Relaxed point defects in SrCd3O4 (C2/m)

Each is one defect in a periodic cell, named by the atoms that it adds and removes. Nearby atoms may have rearranged, and its site needn't be the most stable one. Unless it was free, the lattice is the bulk crystal's, which may come from another functional.

One Cd vacancy (Cd53O72Sr18, charge -2), relaxed in r2SCAN:
143
Lattice="-3.5908 5.1345 -11.6382 -5.5995 11.9806 -0.0129 12.2033 3.423 -5.7869" pbc="T T T"
Sr 8.587 8.596 -17.338
O 6.852 10.27 -16.848
Cd 5.613 8.594 -15.919
Cd 5.609 11.945 -15.921
Cd 5.563 15.393 -15.943
O 4.018 10.265 -15.18
O 3.994 13.707 -15.203
O 4.021 17.082 -15.182
Cd 2.519 8.551 -14.526
Cd 2.522 11.982 -14.53
Cd 2.506 15.407 -14.541
Cd 2.516 18.882 -14.534
O 0.988 6.846 -13.871
O 0.986 10.268 -13.882
O 0.983 13.679 -13.877
O 1.002 17.071 -13.882
O 6.463 8.394 -13.824
O 6.456 12.136 -13.824
Cd 5.028 6.824 -13.096
Cd -0.56 8.552 -13.091
Cd 5.107 10.27 -13.137
Cd -0.553 11.971 -13.12
Cd 5.027 13.715 -13.095
Cd -0.541 15.4 -13.115
O -1.982 6.848 -12.381
O 9.245 6.843 -12.374
O 3.616 8.568 -12.384
O -1.992 10.263 -12.432
O 3.609 11.972 -12.383
O -1.972 13.688 -12.406
O 3.637 15.404 -12.372
O -1.963 17.111 -12.395
Sr 7.638 8.596 -11.702
Sr 2.003 6.849 -11.619
Sr -3.62 8.519 -11.551
Sr 2.015 10.266 -11.633
Sr -3.596 11.964 -11.633
Sr 2.008 13.693 -11.627
Sr -3.59 15.402 -11.639
Sr 2.014 17.131 -11.632
O 0.409 5.143 -10.869
O 0.402 8.547 -10.869
O -5.227 10.273 -10.878
O 5.999 10.267 -10.871
O 0.381 11.984 -10.871
O -5.219 13.691 -10.893
O 0.39 15.407 -10.859
O 6.01 6.852 -10.82
O 6.01 13.682 -10.825
Cd 4.578 8.563 -10.161
Cd -1.01 10.291 -10.156
Cd 4.583 11.978 -10.157
Cd -1.041 13.696 -10.151
Cd -6.609 15.381 -10.17
Cd 4.571 5.144 -10.132
Cd -1.089 6.845 -10.115
Cd 4.58 15.395 -10.13
O -2.438 4.979 -9.428
O 8.639 5.122 -9.372
O 3.032 6.846 -9.371
O 8.612 8.541 -9.368
O -2.445 8.721 -9.429
O 3.03 10.269 -9.381
O -2.583 12.024 -9.383
O 3.03 13.685 -9.378
O -2.564 15.417 -9.388
Cd 1.495 5.133 -8.722
Cd 7.102 6.861 -8.72
Cd 1.498 8.564 -8.727
Cd -4.097 10.214 -8.731
Cd 7.113 10.272 -8.734
Cd 1.519 11.983 -8.716
Cd -4.088 13.689 -8.724
Cd 1.506 15.402 -8.719
O 0 6.85 -8.073
O 5.563 8.574 -8.063
O 0.02 10.296 -8.054
O -5.603 12.014 -8.083
O 5.572 11.96 -8.055
O -0.02 13.69 -8.075
O -5.576 15.389 -8.062
O 5.576 5.132 -8.048
O 5.604 15.379 -8.045
Cd 9.622 5.135 -7.302
Cd -1.591 5.17 -7.332
Cd 4.045 6.85 -7.289
Cd -1.596 8.521 -7.334
Cd 9.637 8.543 -7.273
Cd 4.046 10.274 -7.294
Cd -1.552 11.966 -7.31
Cd -7.145 13.703 -7.322
Cd 4.052 13.704 -7.283
Cd -1.553 15.403 -7.297
O 2.627 5.136 -6.573
O 8.177 6.87 -6.599
O 2.624 8.554 -6.578
O -2.965 10.269 -6.59
O 8.22 10.276 -6.577
O 2.632 11.987 -6.578
O -2.954 13.685 -6.578
O 2.582 15.379 -6.611
O -2.834 6.845 -6.404
Sr -4.569 8.519 -5.914
Sr 1.014 3.411 -5.802
Sr 6.621 5.136 -5.803
Sr 0.987 6.845 -5.811
Sr 6.595 8.569 -5.812
Sr 1.012 10.273 -5.811
Sr -4.594 11.966 -5.826
Sr 6.603 11.995 -5.801
Sr 0.998 13.688 -5.817
O 4.985 3.426 -5.036
O -0.568 5.111 -5.015
O 4.981 6.845 -5.041
O -0.573 8.582 -5.016
O 4.963 10.276 -5.049
O -0.623 11.974 -5.049
O -6.211 13.685 -5.05
O 4.974 13.692 -5.037
Cd -2.029 3.437 -4.341
Cd 3.564 5.131 -4.325
Cd -2.013 6.845 -4.312
Cd 3.562 8.559 -4.33
Cd -2.043 10.257 -4.344
Cd 3.561 11.995 -4.318
Cd -2.037 13.687 -4.333
O 2.046 3.407 -3.551
O 2.033 6.849 -3.566
O -3.595 8.582 -3.582
O 2.029 10.271 -3.552
O -3.563 12.002 -3.572
O 1.989 13.666 -3.573
Cd 0.496 1.709 -2.88
Cd 0.507 5.119 -2.894
Cd 0.503 8.559 -2.908
Cd -5.097 10.269 -2.92
Cd 0.49 11.978 -2.911
O -1.004 3.44 -2.247
O -1.03 6.859 -2.243
O -1.021 10.277 -2.249
Cd -2.571 8.566 -1.497
Cd -2.574 11.983 -1.47
O -4 10.279 -0.802

One Sr vacancy (Cd54O72Sr17, charge -2), relaxed in r2SCAN:
143
Lattice="-3.5908 5.1345 -11.6382 -5.5995 11.9806 -0.0129 12.2033 3.423 -5.7869" pbc="T T T"
O 6.875 10.331 -16.621
Cd 5.649 8.557 -15.998
Cd 5.544 12.009 -15.939
O 3.991 10.273 -15.165
O 4.026 13.702 -15.182
O 4.027 17.125 -15.185
Cd 8.107 10.203 -14.62
Cd 2.511 18.897 -14.632
Cd 2.525 8.555 -14.534
Cd 2.507 11.986 -14.529
Cd 2.509 15.433 -14.546
O 1.016 6.853 -13.891
O 0.981 10.277 -13.871
O 6.584 11.978 -13.855
O 0.989 13.693 -13.879
O 0.985 17.109 -13.861
O 6.571 8.556 -13.848
Cd 5.056 6.848 -13.11
Cd -0.528 8.576 -13.123
Cd 5.058 10.271 -13.109
Cd -0.555 11.973 -13.107
Cd 5.055 13.693 -13.096
Cd -0.547 15.408 -13.107
O 9.228 6.845 -12.357
O -1.864 6.904 -12.441
O 3.636 8.56 -12.375
O -1.985 10.255 -12.395
O 3.625 11.983 -12.387
O -1.964 13.686 -12.399
O 3.624 15.405 -12.395
O -1.964 17.113 -12.389
Sr 1.999 6.848 -11.628
Sr -3.595 8.394 -11.638
Sr 7.616 8.563 -11.616
Sr 2.016 10.268 -11.616
Sr -3.59 11.948 -11.632
Sr 2.01 13.695 -11.621
Sr -3.603 15.393 -11.64
Sr 2.013 17.126 -11.629
O -5.204 10.26 -10.882
O 0.385 11.977 -10.861
O -5.197 13.688 -10.855
O 5.985 13.689 -10.863
O 0.392 15.402 -10.854
O 0.417 5.134 -10.845
O 5.992 6.85 -10.838
O 0.399 8.556 -10.839
O 5.987 10.273 -10.839
Cd -1.099 6.784 -10.198
Cd -1.044 10.243 -10.159
Cd -6.637 12.002 -10.177
Cd 4.564 15.407 -10.157
Cd -6.696 15.465 -10.211
Cd 4.568 5.137 -10.136
Cd 4.572 8.563 -10.135
Cd 4.579 12 -10.121
Cd -1.036 13.687 -10.146
O 3.033 6.845 -9.372
O -2.581 8.552 -9.391
O 8.632 8.568 -9.352
O 3.035 10.268 -9.367
O -2.569 11.977 -9.384
O 3.027 13.684 -9.363
O -2.562 15.404 -9.389
O -2.537 5.137 -9.313
O 8.625 5.14 -9.345
Cd 1.492 5.133 -8.724
Cd 7.122 6.843 -8.695
Cd 1.494 8.551 -8.728
Cd -4.101 10.246 -8.746
Cd 7.114 10.292 -8.691
Cd 1.52 11.987 -8.709
Cd -4.109 13.695 -8.742
Cd 1.522 15.406 -8.714
O -0.013 6.855 -8.074
O 5.583 8.561 -8.053
O -0.021 10.271 -8.07
O -5.619 11.971 -8.085
O -0.02 13.694 -8.064
O -5.611 15.399 -8.092
O 5.551 15.401 -8.124
O 5.576 5.135 -8.048
O 5.595 11.987 -8.046
Cd -1.55 5.132 -7.28
Cd 4.049 6.852 -7.291
Cd -1.565 8.538 -7.316
Cd 9.651 8.536 -7.26
Cd 4.057 10.295 -7.278
Cd -1.558 11.976 -7.302
Cd -7.158 13.712 -7.324
Cd -1.554 15.401 -7.301
Cd 9.709 5.073 -7.226
Cd 4.113 13.755 -7.239
O 2.622 5.137 -6.582
O -2.972 6.85 -6.574
O 8.211 6.85 -6.582
O 2.629 8.562 -6.576
O -2.973 10.266 -6.598
O 8.217 10.278 -6.555
O 2.615 11.983 -6.598
O -2.979 13.689 -6.598
O 2.597 15.405 -6.592
Sr 1 3.412 -5.808
Sr 6.616 5.145 -5.797
Sr 1.003 6.844 -5.816
Sr -4.595 8.558 -5.825
Sr 6.603 8.591 -5.805
Sr 0.998 10.271 -5.821
Sr -4.603 11.975 -5.821
Sr 6.609 12.145 -5.799
Sr 1.014 13.691 -5.809
O -0.623 11.979 -5.062
O -6.215 13.694 -5.081
O 4.978 3.426 -5.048
O -0.611 5.133 -5.042
O 4.978 6.852 -5.038
O -0.612 8.556 -5.05
O 4.998 10.284 -5.042
O 4.877 13.634 -4.996
Cd -2.032 3.404 -4.326
Cd 3.56 5.13 -4.33
Cd -2.042 6.845 -4.341
Cd 3.569 8.566 -4.33
Cd -2.044 10.267 -4.328
Cd 3.541 11.963 -4.314
Cd -2.042 13.69 -4.327
O 2.029 3.429 -3.576
O 2.025 6.845 -3.558
O -3.571 8.561 -3.582
O 2.033 10.262 -3.566
O -3.557 11.982 -3.589
O 1.997 13.685 -3.546
Cd 0.505 5.105 -2.891
Cd 0.507 8.552 -2.908
Cd 0.488 11.984 -2.903
Cd 0.502 1.642 -2.805
Cd -5.094 10.335 -2.817
O -1.014 3.413 -2.252
O -1.013 6.837 -2.255
O -0.977 10.265 -2.272
Cd -2.531 8.53 -1.498
Cd -2.635 11.982 -1.439
O -3.862 10.208 -0.816
